Relaxed structures from a DFT study of these cases:
- solid Pd(C12H28NP2Te2)2 (C12H28NP2Te2 has SMILES CC(C)P(=[Te])(N=P([Te-])(C(C)C)C(C)C)C(C)C); molecular crystal, 1 formula unit per primitive cell
- gaseous Pd(C12H28NP2Te2)2 (C12H28NP2Te2 has SMILES CC(C)P(=[Te])(N=P([Te-])(C(C)C)C(C)C)C(C)C); 1 formula unit per primitive cell

They can include metastable forms, forms that only their symmetry keeps from distorting, and reference structures, such as a clean host or a free molecule. Many lattices were held, and may come from another functional.

The crystal (Pd(C12H28NP2Te2)2), relaxed in rev-vdW-DF2 with the lattice free:
{"group": "P-1", "cell": {"a": 9.466, "b": 10.032, "c": 10.038, "alpha": 77.53, "beta": 88.03, "gamma": 85.37}, "sites": [["C", "2i", 0.0049, 0.1862, 0.4049], ["C", "2i", 0.0145, 0.169, 0.2572], ["C", "2i", 0.0534, 0.9597, 0.7604], ["C", "2i", 0.0872, 0.2585, 0.934], ["C", "2i", 0.157, 0.5488, 0.3593], ["C", "2i", 0.1922, 0.1495, 0.0159], ["C", "2i", 0.3049, 0.5423, 0.2928], ["C", "2i", 0.3052, 0.6298, 0.1473], ["C", "2i", 0.3391, 0.1538, 0.9479], ["C", "2i", 0.3499, 0.5557, 0.7168], ["C", "2i", 0.3869, 0.7673, 0.8046], ["C", "2i", 0.4508, 0.6263, 0.7901], ["H", "2i", 0.012, 0.947, 0.2866], ["H", "2i", 0.0232, 0.7533, 0.0303], ["H", "2i", 0.038, 0.7389, 0.8092], ["H", "2i", 0.0458, 0.2827, 0.4158], ["H", "2i", 0.0668, 0.1018, 0.4719], ["H", "2i", 0.0675, 0.9609, 0.8686], ["H", "2i", 0.0787, 0.5124, 0.2991], ["H", "2i", 0.0927, 0.2514, 0.8257], ["H", "2i", 0.1065, 0.8152, 0.5588], ["H", "2i", 0.1143, 0.3621, 0.9394], ["H", "2i", 0.1243, 0.6559, 0.3634], ["H", "2i", 0.1546, 0.0464, 0.0235], ["H", "2i", 0.1547, 0.4869, 0.4643], ["H", "2i", 0.1584, 0.9655, 0.7095], ["H", "2i", 0.2408, 0.586, 0.0803], ["H", "2i", 0.2467, 0.5497, 0.7718], ["H", "2i", 0.2601, 0.7343, 0.149], ["H", "2i", 0.286, 0.756, 0.8626], ["H", "2i", 0.3311, 0.6151, 0.612], ["H", "2i", 0.3339, 0.132, 0.8452], ["H", "2i", 0.3655, 0.8337, 0.7032], ["H", "2i", 0.3783, 0.2562, 0.9369], ["H", "2i", 0.381, 0.5794, 0.3553], ["H", "2i", 0.3892, 0.4509, 0.7105], ["H", "2i", 0.4128, 0.6393, 0.103], ["H", "2i", 0.4163, 0.0778, 0.0069], ["H", "2i", 0.4571, 0.8201, 0.8577], ["H", "2i", 0.4728, 0.5629, 0.8932], ["N", "2i", 0.266, 0.3105, 0.1924], ["P", "2i", 0.2012, 0.1666, 0.1953], ["P", "2i", 0.3695, 0.3642, 0.2897], ["Pd", "1f", 0.5, 0, 0.5], ["Te", "2i", 0.33, 0.9489, 0.3192], ["Te", "2i", 0.3856, 0.2395, 0.5308]]}

A free molecule (24 C, 56 H, 2 N, 4 P, 1 Pd and 4 Te atoms), relaxed in rev-vdW-DF2:
91
pbc="F F F"
H 3.181 0.014 -4.496
H 3.318 -0.454 -2.782
H 3.708 -1.63 -4.067
H 0.769 0.702 -4.364
H -0.425 -0.323 -3.52
H 0.872 0.461 -2.596
H 2.951 -5.172 -4.777
H 1.248 -4.647 -4.788
H 2.545 -3.499 -5.215
H 2.898 -5.976 -2.436
H 2.278 -4.956 -1.111
H 1.157 -5.601 -2.341
H -0.036 -4.655 -0.278
H -1.358 -4.016 0.717
H -1.212 -5.779 0.457
H -3.608 -5.775 -0.259
H -4.157 -4.899 -1.705
H -3.791 -4.007 -0.203
H -3.583 -4.365 -5.211
H -1.857 -4.534 -4.803
H -3.1 -5.312 -3.787
H -3.524 -1.874 -5.226
H -1.764 -1.932 -4.937
H -2.814 -0.96 -3.866
H 0.036 4.655 0.278
H 1.358 4.016 -0.717
H 1.212 5.779 -0.457
H 3.608 5.775 0.259
H 4.157 4.899 1.705
H 3.791 4.007 0.203
H 3.583 4.365 5.211
H 1.857 4.534 4.803
H 3.1 5.312 3.787
H 3.524 1.874 5.226
H 1.764 1.932 4.937
H 2.814 0.96 3.866
H -3.181 -0.014 4.496
H -3.318 0.454 2.782
H -3.708 1.63 4.067
H -0.769 -0.702 4.364
H 0.425 0.323 3.52
H -0.872 -0.461 2.596
H -2.951 5.172 4.777
H -1.248 4.647 4.788
H -2.545 3.499 5.215
H -2.898 5.976 2.436
H -2.278 4.956 1.111
H -1.157 5.601 2.341
H 1.299 -1.679 -4.776
H 3.396 -3.549 -2.857
H -1.728 -5.493 -1.964
H -3.927 -3.051 -3.052
H 1.728 5.493 1.964
H 3.927 3.051 3.052
H -1.299 1.679 4.776
H -3.396 3.549 2.857
N -0.265 -3.2 -2.911
N 0.265 3.2 2.911
Te 1.75 -1.944 -0.31
Te -2.24 -1.185 -0.704
Te 2.24 1.185 0.704
Te -1.75 1.944 0.31
C 3.028 -0.812 -3.783
C 0.634 -0.033 -3.553
C 2.276 -4.331 -4.55
C 2.167 -5.193 -2.18
C -1.094 -4.792 -0.02
C -3.478 -4.849 -0.842
C -2.865 -4.414 -4.377
C -2.748 -1.893 -4.443
C 1.094 4.792 0.02
C 3.478 4.849 0.842
C 2.865 4.414 4.377
C 2.748 1.893 4.443
C -3.028 0.812 3.783
C -0.634 0.033 3.553
C -2.276 4.331 4.55
C -2.167 5.193 2.18
C 1.556 -1.231 -3.796
C 2.394 -3.965 -3.065
C -2.008 -4.7 -1.244
C -2.944 -3.123 -3.552
C 2.008 4.7 1.244
C 2.944 3.123 3.552
C -1.556 1.231 3.796
C -2.394 3.965 3.065
P 1.2 -2.618 -2.619
P -1.695 -3.128 -2.182
P 1.695 3.128 2.182
P -1.2 2.618 2.619
Pd 0 0 0

A free molecule (24 C, 56 H, 2 N, 4 P, 1 Pd and 4 Te atoms), relaxed in rev-vdW-DF2:
91
pbc="F F F"
H 3.13 -0.131 -4.674
H 3.306 -0.5 -2.939
H 3.674 -1.746 -4.163
H 0.724 0.562 -4.519
H -0.452 -0.421 -3.605
H 0.858 0.41 -2.744
H 2.923 -5.325 -4.648
H 1.218 -4.805 -4.658
H 2.504 -3.681 -5.174
H 1.176 -5.619 -2.158
H 2.917 -5.994 -2.263
H 2.317 -4.9 -0.989
H -1.152 -5.613 0.709
H 0.011 -4.544 -0.122
H -1.293 -3.837 0.852
H -3.562 -5.658 0.036
H -4.136 -4.878 -1.455
H -3.743 -3.889 -0.021
H -3.614 -4.586 -5.004
H -1.883 -4.73 -4.606
H -3.114 -5.435 -3.524
H -3.562 -2.104 -5.187
H -1.798 -2.14 -4.922
H -2.834 -1.098 -3.904
H 0.041 4.777 0.247
H 1.378 4.186 -0.757
H 1.211 5.937 -0.44
H 3.604 5.927 0.289
H 4.15 5.013 1.714
H 3.802 4.162 0.183
H 3.561 4.373 5.193
H 1.836 4.542 4.78
H 3.08 5.358 3.794
H 3.527 1.882 5.133
H 1.767 1.937 4.845
H 2.825 1.002 3.747
H -3.175 -0.036 4.298
H -3.273 0.447 2.586
H -3.719 1.602 3.872
H 0.451 0.378 3.424
H -0.803 -0.41 2.443
H -0.75 -0.687 4.208
H -2.988 5.148 4.725
H -1.286 4.618 4.752
H -2.595 3.462 5.122
H -2.906 6.016 2.412
H -2.26 5.039 1.068
H -1.162 5.653 2.334
H 1.249 -1.841 -4.817
H 3.397 -3.593 -2.833
H -1.712 -5.491 -1.716
H -3.93 -3.13 -2.932
H 1.715 5.579 1.972
H 3.927 3.124 2.999
H -1.33 1.677 4.653
H -3.398 3.576 2.752
N -0.265 -3.265 -2.837
N 0.265 3.245 2.843
Te 1.798 -1.842 -0.355
Te -2.211 -1.104 -0.746
Te 2.266 1.317 0.586
Te -1.708 2.051 0.188
C 2.997 -0.916 -3.912
C 0.606 -0.132 -3.671
C 2.249 -4.475 -4.457
C 2.187 -5.199 -2.039
C -1.043 -4.661 0.164
C -3.442 -4.772 -0.609
C -2.886 -4.58 -4.177
C -2.775 -2.069 -4.417
C 1.101 4.933 0.003
C 3.478 4.983 0.844
C 2.848 4.441 4.356
C 2.752 1.919 4.351
C -3.017 0.8 3.598
C -0.604 0.068 3.417
C -2.31 4.313 4.486
C -2.167 5.245 2.144
C 1.526 -1.338 -3.869
C 2.393 -4.023 -2.998
C -1.979 -4.651 -1.046
C -2.954 -3.235 -3.441
C 2.005 4.81 1.23
C 2.941 3.174 3.496
C -1.553 1.243 3.658
C -2.402 3.99 2.989
P 1.201 -2.658 -2.607
P -1.685 -3.145 -2.093
P 1.699 3.209 2.12
P -1.194 2.663 2.52
Pd 0.035 0.095 -0.087
